Relaxed structures from a DFT study of these cases:
- an O vacancy with 2 N in place of 2 O beside it near the interface of amorphous SiO2 on amorphous InGaZnO4 (model 2)
- an O vacancy near the interface of amorphous SiO2 on amorphous InGaZnO4 (model 2)

They can include metastable forms and reference structures, such as a clean host or a free molecule. Learned potentials proposed many of the starting structures, and made any amorphous part.

A periodic cell (Ga20In20N2O147Si35Zn20, charge +4), relaxed in r2SCAN:
244
Lattice="11 0 0 0 11 0 0 0 26.7144" pbc="T T T"
In 8.34 5.698 0.036
In 10.982 9.03 0.074
Zn 8.993 1.156 0.207
O 6.97 1.422 0.156
O 3.518 9.008 0.179
O 7.217 3.907 0.541
Zn 10.713 3.501 0.581
O 6.712 6.864 0.755
Zn 5.854 0.11 0.873
O 6.781 9.44 0.915
Ga 2.547 10.501 1.078
O 9.707 10.562 1.066
Zn 2.624 7.559 1.241
O 9.745 7.883 1.38
Zn 2.337 2.539 1.63
O 3.915 6.231 1.667
O 4.217 0.048 1.771
O 9.539 2.402 1.811
O 1.436 9.178 1.825
O 1.009 4.063 1.991
O 9.072 5.332 2.065
O 1.608 0.834 2.156
Zn 10.689 6.528 2.312
In 8.419 9.211 2.321
Zn 10.545 0.738 2.451
In 7.855 3.403 2.574
In 5.696 6.626 2.566
O 3.472 3.272 2.938
O 1.474 6.836 2.893
In 2.801 5.206 3.148
O 6.58 1.99 3.42
Ga 4.553 10.246 3.422
O 7.434 7.609 3.487
O 6.732 5.044 3.616
Ga 1.583 8.58 3.646
O 8.943 10.832 3.574
O 3.491 8.769 3.74
In 0.031 3.589 3.751
Ga 8.471 5.957 3.809
O 6.349 10.134 3.763
Zn 4.768 2.373 3.983
Zn 1.912 0.783 4.2
O 0.173 1.617 4.26
O 9.124 4.03 4.38
O 4.407 6.238 4.377
O 10.056 6.695 4.395
O 3.822 0.593 4.491
Ga 7.298 0.631 4.463
O 0.828 10.005 4.614
O 1.512 4.641 5.031
Zn 10.077 0.069 5.157
Zn 6.838 8.6 5.15
Ga 5.706 5.132 5.294
Ga 3.673 7.677 5.433
O 1.729 7.775 5.515
O 4.535 3.637 5.561
O 8.63 1.271 5.694
O 5.015 8.928 6.015
Ga 2.739 3.712 6.129
In 0.186 6.319 6.101
O 8.242 9.515 6.14
O 6.184 0.853 6.175
O 6.585 6.665 6.184
O 7.017 4.161 6.343
O 2.437 1.86 6.443
In 9.006 3.238 6.383
Ga 1.028 9.441 6.459
In 4.309 10.929 6.465
O 10.951 10.974 6.915
Zn 6.093 2.615 7.042
O 3.895 6.629 6.986
O 9.453 5.294 7.139
O 2.618 9.887 7.235
Zn 7.851 0.342 7.33
Ga 0.848 1.475 7.418
O 10.855 3.002 7.371
Ga 7.619 5.688 7.401
O 10.763 8.316 7.434
Zn 5.473 7.663 7.568
Ga 8.927 8.745 7.631
O 2.774 4.147 7.917
O 7.974 2.272 8.126
O 0.979 6.07 8.109
Zn 3.312 2.263 8.399
Ga 2.894 6.024 8.39
O 4.454 0.406 8.538
O 8.014 7.35 8.466
Zn 10.916 4.519 8.58
O 5.172 2.82 8.703
O 8.305 10.083 8.821
O 1.695 1.42 9.092
N 7.075 5.035 9.207
Ga 0.561 7.822 9.185
O 5.273 8.531 9.234
In 3.437 9.649 9.179
O 2.424 7.768 9.384
Ga 5.374 4.341 9.718
Ga 8.587 2.678 9.814
N 4.266 5.847 9.803
Ga 8.63 6.074 9.899
O 9.984 1.506 10.094
O 9.563 4.333 10.142
O 0.406 9.552 10.108
Zn 9.749 10.577 10.081
O 10.219 7.065 10.171
In 7.004 8.861 10.347
In 5.194 1.294 10.379
Ga 0.697 2.027 10.499
O 1.245 3.795 10.826
O 3.5 10.772 11.018
O 7.319 2.217 11.101
O 4.554 3.261 11.125
Ga 3.978 7.107 11.203
O 7.879 7.015 11.306
O 6.076 10.621 11.268
O 8.67 9.677 11.563
Ga 2.922 3.971 11.655
In 1.583 10.181 11.703
Zn 10.745 4.692 11.847
O 0.937 1.158 12.084
O 5.482 7.936 12.066
O 2.858 8.338 12.091
In 9.782 7.957 12.195
O 3.207 5.723 12.302
In 7.511 0.263 12.578
Zn 7.179 3.251 12.743
O 10.989 6.341 12.699
In 4.417 9.754 12.763
In 6.869 6.632 13.071
Zn 1.642 7.132 13.122
O 0.446 9.038 13.272
O 2.643 3.407 13.373
O 8.042 4.803 13.421
O 6.143 1.915 13.514
O 10.344 3.591 13.579
O 9.034 0.791 13.747
O 2.539 10.498 13.739
In 0.948 2.183 13.869
O 8.482 7.608 13.944
O 5.774 10.546 14.132
In 3.449 5.034 14.364
O 5.341 6.148 14.441
Si 9.175 4.223 14.545
Si 1.231 9.886 14.46
Si 5.668 1.044 14.81
O 0.232 0.11 14.882
O 2.227 6.58 15.04
Si 9.59 0.105 15.083
O 4.188 1.467 15.305
O 8.258 3.141 15.323
Si 8.31 8.205 15.45
O 8.939 9.671 15.375
O 4.122 8.236 15.611
O 1.684 2.52 15.691
O 9.761 5.192 15.703
Si 5.362 7.199 15.737
O 6.7 8.07 15.708
O 1.545 8.996 15.752
O 6.705 1.202 16.049
Si 2.598 7.815 16.066
Si 3.181 2.379 16.18
O 3.916 3.949 16.179
O 9.346 1.01 16.381
Si 8.068 1.986 16.456
O 9.005 7.429 16.656
O 5.125 6.199 16.976
Si 9.387 5.932 17.126
Si 4.667 4.725 17.471
O 2.597 7.538 17.632
O 3.131 1.917 17.701
O 8.101 2.564 17.949
O 5.923 3.855 17.897
O 8.14 5.203 17.851
O 10.563 6.079 18.209
O 0.723 0.766 18.439
Si 7.424 3.91 18.517
O 3.61 4.831 18.65
Si 1.989 1.755 18.834
Si 2.578 7.918 19.218
O 1.378 3.18 19.282
O 9.836 9.761 19.282
O 2.982 9.453 19.495
Si 10.829 0.034 19.592
Si 10.86 6.525 19.755
O 1.117 7.528 19.754
O 2.858 1.071 20.019
O 3.633 7.027 20.034
O 7.423 3.906 20.122
Si 3.786 5.436 20.161
O 9.895 1.115 20.383
O 9.681 7.403 20.458
O 0.14 5.148 20.575
Si 9.271 8.964 20.624
Si 2.533 10.589 20.57
Si 1.261 3.977 20.688
O 5.266 5.213 20.684
O 0.931 10.48 20.66
O 7.681 9.017 20.999
O 2.67 4.702 21.055
Si 6.505 4.454 21.347
Si 9.366 0.572 21.823
O 0.977 2.847 21.812
O 7.745 0.511 21.939
O 9.797 9.953 21.871
O 3.149 10.463 22.033
O 5.899 3.254 22.246
O 7.334 5.513 22.216
Si 7.204 9.986 22.238
O 5.615 9.852 22.343
O 10.013 1.496 22.977
Si 4.378 10.607 23.043
Si 0.439 2.242 23.191
O 4.861 1.106 23.388
O 9.582 4.939 23.41
O 8.858 7.38 23.402
Si 8.249 5.868 23.482
Si 5.304 2.634 23.591
O 7.791 9.683 23.741
O 1.363 1.188 24.038
O 3.948 3.373 24.173
O 0.451 3.448 24.266
O 0.898 5.997 24.294
Si 8.85 8.652 24.399
O 3.898 9.93 24.434
Si 10.753 4.867 24.494
O 6.448 2.813 24.751
O 3.18 7.343 24.826
O 7.495 5.623 24.876
O 10.264 9.225 24.88
Si 2.02 6.361 25.398
Si 3.991 8.636 25.377
O 5.569 8.278 25.475
Si 1.185 1.243 25.65
Si 3.446 3.518 25.694
O 8.17 8.122 25.817
O 2.716 4.943 25.926
O 10.194 4.894 26.05
O 10.769 1.794 26.232
O 2.362 2.342 26.256
O 1.505 10.782 26.279
Si 6.335 2.877 26.361
O 1.263 7.141 26.612
Si 6.736 8.207 26.551
O 4.733 3.156 26.671

A periodic cell (Ga20In20N2O147Si35Zn20, charge +3, net moment 1 μB), relaxed in r2SCAN:
244
Lattice="11 0 0 0 11 0 0 0 26.7144" pbc="T T T"
In 8.286 5.676 0.075
O 1.282 6.952 0.115
In 10.919 9.109 0.086
O 3.566 9.187 0.12
Zn 8.934 1.147 0.237
O 6.944 1.389 0.193
Zn 10.655 3.435 0.58
O 7.189 3.886 0.578
O 6.679 6.874 0.73
Zn 5.814 0.09 0.947
O 6.75 9.435 0.942
O 9.671 10.573 1.039
Ga 2.5 10.584 1.074
Zn 2.777 7.725 1.179
O 9.807 7.857 1.37
Zn 2.295 2.603 1.669
O 3.888 6.325 1.706
Zn 10.955 6.321 1.683
O 4.156 0.135 1.814
O 1.485 9.156 1.785
O 9.51 2.451 1.883
O 0.919 4.193 1.952
O 1.52 0.893 2.102
O 9.071 5.361 2.132
In 8.473 9.221 2.296
Zn 10.45 0.735 2.482
In 5.701 6.688 2.578
In 7.83 3.474 2.657
O 3.392 3.38 2.975
In 2.739 5.324 3.162
O 1.153 6.76 3.205
O 6.509 2.06 3.439
O 7.423 7.692 3.438
Ga 4.465 10.326 3.465
O 6.737 5.115 3.647
Ga 1.508 8.571 3.6
O 8.82 10.865 3.569
In 10.973 3.584 3.708
O 3.44 8.809 3.731
Ga 8.512 6.085 3.835
O 6.228 10.201 3.862
Zn 4.697 2.446 3.995
Zn 1.825 0.749 4.104
O 0.164 1.666 4.309
O 4.371 6.303 4.361
O 3.707 0.664 4.522
Ga 7.241 0.69 4.486
O 9.179 4.165 4.516
O 0.762 10.008 4.543
O 1.505 4.629 5.072
O 9.515 6.866 5.142
Zn 9.964 0.205 5.155
Zn 6.809 8.663 5.16
Ga 5.671 5.21 5.285
Ga 3.669 7.767 5.403
O 4.512 3.708 5.6
O 1.744 7.866 5.555
O 8.517 1.444 5.677
In 0.325 6.339 5.813
O 6.494 6.808 6.081
O 4.935 9.003 6.126
O 8.154 9.67 6.146
Ga 2.746 3.735 6.18
O 6.071 0.953 6.262
O 6.942 4.291 6.445
Ga 0.948 9.543 6.401
In 4.208 0.026 6.509
In 8.916 3.336 6.502
O 2.477 1.932 6.596
O 10.92 0.083 6.881
O 3.816 6.621 6.918
Zn 6.038 2.702 7.148
Zn 7.803 0.433 7.331
O 2.529 9.89 7.25
Ga 0.813 1.56 7.407
O 10.821 3.11 7.402
Ga 7.428 5.914 7.374
O 10.765 8.465 7.475
Ga 8.934 8.846 7.543
Zn 5.258 7.774 7.677
O 9.027 5.222 7.949
O 0.767 6.102 7.921
O 2.712 4.233 8.014
Ga 2.629 6.063 8.126
O 7.972 2.303 8.191
Zn 3.275 2.349 8.547
O 7.967 7.524 8.472
O 4.244 0.43 8.595
Zn 0.082 4.447 8.765
N 5.867 6.083 8.761
O 8.377 10.137 8.813
O 5.18 2.839 8.854
O 1.577 1.49 9.133
Ga 0.611 7.886 9.095
In 3.161 9.734 9.222
O 2.488 7.453 9.413
O 4.966 8.561 9.484
Ga 8.96 6.153 9.645
Ga 8.574 2.777 9.834
N 5.254 5.765 9.776
O 0.744 9.664 9.939
Zn 9.812 10.535 10.062
O 10.392 7.173 10.205
In 7.041 8.837 10.236
Ga 5.55 3.911 10.323
O 9.537 4.367 10.302
In 5.008 1.092 10.425
O 9.821 1.498 10.359
Ga 0.581 1.999 10.565
O 1.075 3.816 10.748
O 7.067 2.975 10.937
Ga 4.099 7.245 10.89
O 6.439 10.784 11.01
O 7.937 6.867 11.061
O 4.173 2.949 11.176
O 3.587 10.651 11.185
O 8.788 9.557 11.533
Ga 2.718 3.987 11.604
In 1.605 10.156 11.794
Zn 10.563 4.586 12.005
O 3.342 5.71 11.977
O 5.56 7.977 12.017
O 2.849 8.259 12.027
O 1.024 1.148 12.117
In 9.752 7.82 12.243
In 7.55 10.957 12.679
O 10.987 6.249 12.773
In 6.817 6.347 12.77
Zn 7.121 3.406 12.855
Zn 1.709 6.952 12.909
In 4.335 9.496 12.974
O 0.399 9.034 13.233
O 6.326 1.833 13.442
O 2.457 3.595 13.364
O 10.388 3.385 13.649
O 8.245 4.746 13.61
O 8.272 7.555 13.8
O 2.521 10.382 13.842
O 9 0.595 13.866
In 1.02 2.101 13.939
O 5.782 10.516 14.057
In 3.612 5.056 14.204
O 5.383 6.203 14.387
Si 1.169 9.774 14.492
Si 5.723 1.032 14.73
Si 9.298 4.049 14.68
O 2.301 6.502 14.924
O 0.24 0.032 14.971
O 4.246 1.531 15.16
Si 9.6 10.911 15.178
Si 8.252 8.041 15.353
O 9.126 9.391 15.38
O 8.375 2.985 15.475
O 4.095 8.252 15.482
O 1.776 2.472 15.727
Si 5.383 7.252 15.667
O 6.667 8.197 15.703
O 1.449 8.823 15.743
O 10.017 4.943 15.824
O 6.676 1.113 16.033
Si 2.598 7.718 15.977
Si 3.298 2.416 16.142
O 4.027 3.974 16.107
O 9.262 0.732 16.511
Si 8.059 1.804 16.54
O 8.812 7.074 16.483
O 5.173 6.257 16.918
Si 9.503 5.775 17.136
Si 4.77 4.762 17.402
O 2.682 7.465 17.548
O 3.292 1.955 17.667
O 6.059 3.934 17.816
O 8.007 2.332 18.049
O 8.435 4.945 18.006
O 10.66 6.248 18.141
O 0.837 0.807 18.364
Si 7.491 3.769 18.57
O 3.729 4.819 18.601
Si 2.113 1.779 18.775
Si 2.698 7.912 19.12
O 9.923 9.804 19.219
O 1.494 3.19 19.257
O 3.09 9.46 19.344
Si 10.935 0.066 19.518
Si 10.966 6.585 19.711
O 1.263 7.535 19.728
O 2.976 1.072 19.946
O 3.782 7.048 19.927
Si 3.884 5.455 20.101
O 7.405 3.768 20.17
O 10.023 1.164 20.315
O 9.818 7.468 20.447
Si 2.641 10.575 20.45
O 0.204 5.168 20.477
O 1.045 10.474 20.55
Si 1.339 4.016 20.645
Si 9.38 9.022 20.585
O 5.337 5.208 20.678
O 2.732 4.777 20.993
O 7.79 9.047 20.953
Si 6.524 4.401 21.379
Si 9.448 0.628 21.746
O 7.825 0.548 21.846
O 1.061 2.931 21.814
O 9.902 10.026 21.81
O 3.268 10.417 21.899
O 7.374 5.442 22.239
Si 7.314 10.019 22.193
O 5.86 3.239 22.28
O 5.726 9.852 22.297
O 10.049 1.588 22.896
Si 4.449 10.562 22.96
Si 0.474 2.307 23.171
O 4.893 1.056 23.379
O 9.613 4.977 23.448
O 8.803 7.389 23.389
Si 8.247 5.866 23.52
Si 5.3 2.586 23.621
O 7.906 9.757 23.697
O 1.348 1.216 24.026
O 3.928 3.29 24.2
O 0.472 3.482 24.282
O 3.881 9.848 24.29
O 0.91 6.018 24.411
Si 8.877 8.658 24.387
Si 10.757 4.889 24.547
O 6.433 2.781 24.787
O 7.5 5.615 24.907
O 10.328 9.136 24.853
O 3.144 7.342 24.987
Si 4 8.672 25.359
Si 2.036 6.295 25.531
O 5.57 8.3 25.456
Si 1.129 1.246 25.636
Si 3.439 3.442 25.723
O 8.161 8.198 25.81
O 2.76 4.882 25.97
O 10.188 4.905 26.107
O 10.701 1.792 26.198
O 2.316 2.315 26.274
O 1.445 10.783 26.258
Si 6.322 2.841 26.401
Si 6.731 8.232 26.545
O 4.714 3.08 26.705

A periodic cell (Ga20In20N2O147Si35Zn20, charge +3, net moment 1 μB), relaxed in r2SCAN:
244
Lattice="11 0 0 0 11 0 0 0 26.7144" pbc="T T T"
In 8.426 5.783 0.041
In 0.042 9.031 0.032
O 3.562 9.059 0.143
Zn 9.046 1.207 0.211
O 7.029 1.474 0.166
Zn 10.8 3.533 0.549
O 7.275 3.962 0.534
O 6.735 6.891 0.713
Zn 5.894 0.147 0.831
O 6.796 9.468 0.877
O 9.738 10.576 1.009
Ga 2.587 10.508 1.079
Zn 2.709 7.569 1.202
O 9.781 7.835 1.268
O 3.972 6.22 1.639
O 4.27 0.086 1.749
Zn 2.432 2.519 1.659
O 9.643 2.447 1.834
O 1.478 9.173 1.81
O 1.097 4.076 1.963
O 9.133 5.336 2.073
O 1.662 0.836 2.165
In 8.495 9.217 2.206
Zn 10.766 6.58 2.291
Zn 10.633 0.722 2.414
In 5.748 6.619 2.535
In 7.939 3.462 2.556
O 3.526 3.27 3.002
O 1.509 6.83 3
In 2.847 5.206 3.091
O 6.68 2.027 3.371
O 7.5 7.667 3.372
Ga 4.625 10.289 3.399
O 9.038 10.807 3.53
Ga 1.679 8.61 3.618
In 0.036 3.544 3.652
O 6.81 5.08 3.658
O 3.593 8.784 3.665
O 6.429 10.205 3.743
Ga 8.523 6.034 3.755
Zn 4.894 2.405 3.96
Zn 1.974 0.831 4.236
O 0.212 1.619 4.275
O 4.482 6.244 4.338
Ga 7.377 0.686 4.422
O 9.182 4.022 4.413
O 10.082 6.776 4.389
O 3.914 0.632 4.459
O 0.909 9.993 4.64
O 1.627 4.559 4.992
Zn 6.955 8.709 5.045
Zn 10.161 0.046 5.12
Ga 5.75 5.202 5.355
Ga 3.821 7.722 5.365
O 1.907 7.829 5.547
O 8.702 1.239 5.639
O 4.704 3.603 5.603
In 0.459 6.252 5.88
O 5.067 9.034 5.949
Ga 2.856 3.527 6.019
O 6.795 6.841 5.965
O 6.225 0.96 6.22
O 8.325 9.491 6.204
O 2.393 1.743 6.295
In 9.13 3.19 6.408
In 4.332 0.08 6.47
O 7.124 4.358 6.537
Ga 1.123 9.457 6.497
O 9.776 5.299 6.922
Ga 8.07 5.927 6.91
O 4.261 6.542 6.876
O 10.986 10.97 6.9
Zn 6.186 2.719 7.233
Zn 7.872 0.275 7.3
O 2.71 9.965 7.28
Ga 0.877 1.479 7.407
Zn 5.68 7.808 7.44
O 10.935 3.048 7.513
O 10.88 8.368 7.568
Ga 9.041 8.745 7.697
O 2.979 3.974 7.809
O 1.37 6.161 7.843
O 8.08 2.16 8.04
Ga 3.145 5.811 8.113
O 8.164 7.101 8.358
O 4.441 0.772 8.577
Zn 0.158 4.697 8.559
Zn 3.193 2.336 8.793
O 8.267 9.954 8.88
O 5.389 8.772 9.011
O 1.565 1.314 9.131
O 5.912 3.175 9.11
Ga 0.675 7.719 9.221
In 3.555 9.82 9.19
N 4.124 5.939 9.731
O 10.652 6.269 9.72
O 2.435 8.062 9.703
Ga 8.361 2.616 9.811
Ga 8.846 6.137 9.865
O 9.794 1.449 10.107
Ga 5.149 4.421 10.184
Zn 9.577 10.552 10.234
O 8.909 4.339 10.305
In 5.357 1.437 10.396
Ga 0.494 1.936 10.497
In 6.84 8.958 10.471
O 10.936 9.099 10.5
O 3.797 3.068 10.619
O 0.834 3.76 10.78
Ga 3.642 7.213 11.143
O 8.02 7.179 11.111
O 3.314 10.667 11.059
O 7.286 2.035 11.226
O 5.879 10.685 11.367
Ga 2.487 3.952 11.617
O 8.452 9.792 11.706
In 1.456 10.009 11.717
N 6.026 4.764 11.79
O 5.331 7.97 11.854
Zn 10.338 4.654 11.951
O 0.801 1.032 12.053
O 2.986 5.676 12.146
In 9.646 8.148 12.339
O 2.73 8.29 12.403
O 10.774 6.421 12.542
In 7.38 0.356 12.7
Zn 6.972 3.409 12.78
In 6.743 6.476 12.793
In 4.297 9.769 12.815
Zn 1.396 7.074 13.242
O 2.58 3.377 13.334
O 0.321 9.053 13.4
O 8.194 4.755 13.54
O 6.105 1.965 13.622
O 10.397 3.485 13.629
O 8.188 7.595 13.837
O 2.405 10.583 13.798
O 8.964 0.751 13.869
In 0.946 2.031 13.87
In 3.441 5.052 14.241
O 5.66 10.576 14.179
O 5.248 6.231 14.364
Si 1.152 9.906 14.545
Si 9.234 4.094 14.63
Si 5.576 1.067 14.873
O 0.153 0.109 15.021
O 2.155 6.523 15.049
Si 9.503 0.017 15.172
O 4.086 1.493 15.308
O 8.958 9.515 15.309
Si 8.171 8.121 15.381
O 8.333 3.027 15.452
O 4.026 8.246 15.585
O 1.618 2.551 15.682
Si 5.288 7.23 15.683
O 9.903 5.033 15.782
O 6.596 8.14 15.765
O 1.475 8.959 15.793
O 6.579 1.205 16.136
O 3.871 3.993 16.135
Si 2.532 7.774 16.062
Si 3.113 2.443 16.172
O 9.165 0.78 16.54
O 8.899 7.257 16.501
Si 7.996 1.888 16.553
O 5.088 6.218 16.923
Si 9.412 5.855 17.106
Si 4.649 4.749 17.427
O 2.564 7.503 17.631
O 3.103 2.003 17.699
O 5.919 3.892 17.848
O 8.208 5.111 17.878
O 8.013 2.472 18.046
O 10.554 6.178 18.194
O 0.708 0.81 18.423
Si 7.397 3.877 18.528
O 3.632 4.845 18.646
Si 1.967 1.802 18.825
Si 2.571 7.936 19.202
O 1.348 3.219 19.282
O 9.833 9.798 19.273
O 2.981 9.477 19.451
Si 10.827 0.068 19.581
Si 10.849 6.574 19.748
O 1.12 7.563 19.776
O 2.854 1.105 19.99
O 3.639 7.058 20.013
O 7.376 3.924 20.131
Si 3.787 5.467 20.15
O 9.911 1.153 20.387
O 9.676 7.447 20.463
Si 2.536 10.617 20.529
O 0.117 5.186 20.557
Si 9.271 9.007 20.62
O 0.939 10.508 20.633
Si 1.243 4.023 20.682
O 5.247 5.258 20.731
O 2.651 4.751 21.037
O 7.68 9.064 20.981
Si 6.494 4.487 21.366
Si 9.381 0.603 21.824
O 0.979 2.892 21.811
O 7.758 0.557 21.938
O 9.801 9.988 21.866
O 3.169 10.498 21.986
O 7.348 5.525 22.235
Si 7.219 10.029 22.227
O 5.9 3.276 22.255
O 5.63 9.89 22.322
O 10.037 1.518 22.983
Si 4.385 10.635 23.011
Si 0.461 2.268 23.19
O 4.87 1.127 23.39
O 9.626 4.978 23.393
O 8.876 7.411 23.384
Si 8.28 5.894 23.489
Si 5.325 2.649 23.601
O 7.805 9.72 23.727
O 1.397 1.217 24.031
O 3.977 3.394 24.185
O 0.48 3.472 24.267
O 0.947 6.019 24.277
Si 8.871 8.69 24.372
O 3.89 9.945 24.386
Si 10.791 4.899 24.479
O 6.474 2.83 24.754
O 3.218 7.359 24.813
O 7.561 5.645 24.894
O 10.294 9.251 24.85
Si 4.014 8.67 25.348
Si 2.064 6.375 25.387
O 5.593 8.314 25.426
Si 1.23 1.261 25.645
Si 3.486 3.537 25.708
O 8.191 8.174 25.792
O 2.748 4.958 25.927
O 10.252 4.931 26.041
O 10.816 1.821 26.224
O 2.414 2.35 26.259
O 1.535 10.8 26.275
Si 6.388 2.928 26.364
Si 6.75 8.235 26.511
O 1.314 7.15 26.606
O 4.781 3.195 26.682

A periodic cell (Ga20In20N2O147Si35Zn20, charge +1, net moment 1 μB), relaxed in r2SCAN:
244
Lattice="11 0 0 0 11 0 0 0 26.7144" pbc="T T T"
In 0.008 8.965 0.031
O 7.03 1.439 0.127
In 8.459 5.799 0.124
O 3.514 8.996 0.135
Zn 9.056 1.087 0.209
Zn 10.75 3.455 0.564
O 7.256 3.942 0.556
O 6.733 6.896 0.754
O 6.778 9.463 0.912
Zn 5.924 0.184 0.974
O 9.748 10.462 0.991
Ga 2.549 10.451 1.075
Zn 2.681 7.507 1.235
O 9.723 7.685 1.219
Zn 2.381 2.458 1.678
O 3.974 6.171 1.674
O 9.596 2.343 1.817
O 1.443 9.113 1.818
O 4.243 10.989 1.763
O 1.055 3.997 1.969
O 1.631 0.769 2.143
O 9.12 5.222 2.105
In 8.483 9.116 2.22
Zn 10.73 6.507 2.341
Zn 10.582 0.606 2.425
In 7.886 3.341 2.552
In 5.736 6.558 2.586
O 1.507 6.767 2.95
O 3.54 3.216 2.956
In 2.829 5.139 3.114
O 6.612 1.843 3.262
O 7.494 7.531 3.434
Ga 4.557 10.156 3.404
Ga 1.641 8.522 3.648
O 8.939 10.637 3.563
In 10.982 3.479 3.663
O 6.757 4.959 3.659
O 3.54 8.657 3.722
Ga 8.515 5.881 3.809
O 6.344 10.041 3.764
Zn 4.841 2.255 3.948
Zn 1.913 0.713 4.237
O 0.174 1.542 4.241
O 3.84 0.512 4.449
Ga 7.353 0.534 4.375
O 9.107 3.932 4.403
O 4.417 6.131 4.427
O 10.098 6.643 4.374
O 0.896 9.905 4.663
O 1.557 4.498 4.96
Zn 10.131 0.018 5.127
Zn 6.873 8.564 5.092
Ga 5.731 5.045 5.338
Ga 3.72 7.575 5.489
O 8.62 1.189 5.596
O 4.647 3.487 5.561
O 1.8 7.702 5.577
Ga 2.792 3.485 5.979
In 0.391 6.15 5.981
O 6.675 6.664 6.041
O 5.019 8.864 6.005
O 6.147 0.805 6.116
O 2.369 1.686 6.31
O 8.195 9.325 6.309
In 9.029 3.062 6.409
In 4.294 10.883 6.436
Ga 1.024 9.373 6.541
O 7.074 4.19 6.564
O 9.678 5.238 6.889
Ga 7.953 5.78 7.028
O 10.96 10.906 6.954
O 4.038 6.528 7.081
Zn 7.813 0.124 7.219
Zn 6.116 2.509 7.154
O 2.648 9.809 7.272
Ga 0.843 1.437 7.427
O 10.829 2.957 7.468
Zn 5.583 7.649 7.544
O 2.807 3.947 7.738
O 10.79 8.272 7.657
Ga 8.944 8.58 7.79
O 7.916 1.939 8.033
O 1.161 6.049 8.041
Ga 2.978 5.705 8.341
O 4.438 0.515 8.505
Zn 3.361 2.249 8.463
O 8.028 6.967 8.453
Zn 10.814 4.635 8.645
O 5.297 2.962 8.838
O 8.277 9.859 8.955
O 1.679 1.416 9.11
O 5.36 8.646 9.115
In 3.51 9.671 9.179
Ga 0.58 7.582 9.327
O 9.032 4.195 9.617
Ga 8.458 2.452 9.69
O 2.409 7.922 9.713
O 10.428 6.272 10.037
O 9.944 1.427 10.058
Ga 5.224 4.343 10.063
N 3.757 5.531 10.058
Ga 8.497 5.941 10.055
Zn 9.664 10.533 10.186
In 5.102 1.308 10.423
Ga 0.627 2.055 10.474
In 6.887 8.985 10.488
O 0.032 9.138 10.56
O 1.03 3.864 10.761
N 6.757 5.039 10.959
O 3.397 10.774 10.989
O 7.253 2.105 11.064
O 4.299 3.087 11.202
Ga 3.653 7.161 11.167
O 8.113 7.347 11.213
O 5.943 10.681 11.408
Ga 2.808 4.258 11.461
O 8.538 9.93 11.735
In 1.525 10.161 11.741
Zn 10.914 5.035 11.869
O 5.379 7.891 11.878
O 0.85 1.154 12.049
O 2.828 8.496 12.339
Zn 6.98 3.557 12.416
O 2.879 5.951 12.441
In 9.73 8.279 12.354
In 7.463 0.51 12.636
In 6.832 6.54 12.793
O 10.872 6.631 12.802
In 4.383 9.853 12.818
O 2.537 3.584 13.221
Zn 1.542 7.318 13.337
O 6.236 2.194 13.544
O 10.395 3.737 13.522
O 8.045 4.843 13.49
O 0.421 9.233 13.455
O 9.033 0.914 13.846
In 0.959 2.297 13.773
O 2.515 10.738 13.816
O 8.287 7.656 13.887
O 5.728 10.792 14.135
In 3.348 5.148 14.323
O 5.311 6.267 14.358
Si 9.21 4.281 14.522
Si 1.252 10.104 14.579
Si 5.652 1.303 14.774
O 0.219 0.285 15.04
Si 9.568 0.165 15.141
O 4.153 1.719 15.207
O 2.165 6.679 15.189
O 9 9.665 15.271
O 8.45 3.171 15.418
Si 8.231 8.26 15.386
O 1.662 2.752 15.615
Si 5.351 7.307 15.641
O 4.103 8.347 15.554
O 9.813 5.277 15.676
O 6.641 8.246 15.735
O 1.604 9.182 15.853
O 6.611 1.433 16.079
Si 3.143 2.569 16.122
Si 2.613 7.95 16.113
O 3.889 4.119 16.181
O 9.182 0.901 16.518
Si 8.054 2.049 16.501
O 8.925 7.475 16.599
O 5.137 6.337 16.923
Si 9.41 6.014 17.072
Si 4.682 4.882 17.443
O 3.101 2.017 17.617
O 2.693 7.679 17.683
O 5.939 4.018 17.887
O 8.222 5.259 17.877
O 8.065 2.624 18.003
O 10.601 6.231 18.146
O 0.735 0.844 18.406
Si 7.435 4.006 18.523
O 3.651 4.969 18.656
Si 1.998 1.841 18.777
O 1.385 3.257 19.249
Si 2.627 8.012 19.265
O 9.896 9.819 19.253
Si 10.854 0.113 19.57
O 3.035 9.541 19.555
Si 10.886 6.61 19.706
O 1.154 7.605 19.763
O 2.902 1.175 19.946
O 7.414 4.011 20.133
O 3.657 7.112 20.108
Si 3.8 5.515 20.187
O 9.896 1.18 20.348
O 9.705 7.47 20.424
O 0.142 5.215 20.509
Si 9.299 9.03 20.588
Si 2.571 10.722 20.566
Si 1.256 4.041 20.661
O 0.971 10.618 20.653
O 5.251 5.262 20.768
O 7.703 9.08 20.938
O 2.659 4.768 21.04
Si 6.502 4.483 21.39
Si 9.376 0.621 21.789
O 0.972 2.904 21.781
O 9.821 10.014 21.827
O 7.755 0.56 21.895
O 3.2 10.657 22.024
O 5.908 3.227 22.224
Si 7.231 10.027 22.199
O 7.308 5.493 22.324
O 5.637 9.88 22.288
O 10.03 1.538 22.943
Si 4.429 10.635 23.043
Si 0.463 2.268 23.169
O 9.612 4.972 23.418
O 8.831 7.405 23.383
O 4.984 1.085 23.48
Si 5.37 2.638 23.612
Si 8.267 5.887 23.558
O 7.83 9.734 23.688
O 1.385 1.2 23.999
O 3.994 3.353 24.165
O 0.481 3.46 24.247
O 0.942 5.987 24.276
Si 8.863 8.684 24.375
O 3.895 9.888 24.365
Si 10.781 4.875 24.502
O 6.521 2.883 24.744
O 3.218 7.317 24.787
O 10.304 9.193 24.829
O 7.591 5.662 24.979
Si 2.068 6.336 25.381
O 5.577 8.282 25.449
Si 4 8.626 25.355
Si 1.224 1.221 25.624
Si 3.489 3.488 25.693
O 8.155 8.228 25.792
O 2.767 4.92 25.902
O 10.256 4.883 26.059
O 10.803 1.772 26.188
O 2.406 2.315 26.227
O 1.546 10.761 26.237
Si 6.405 2.909 26.361
Si 6.732 8.235 26.543
O 1.319 7.104 26.596
O 4.787 3.138 26.653
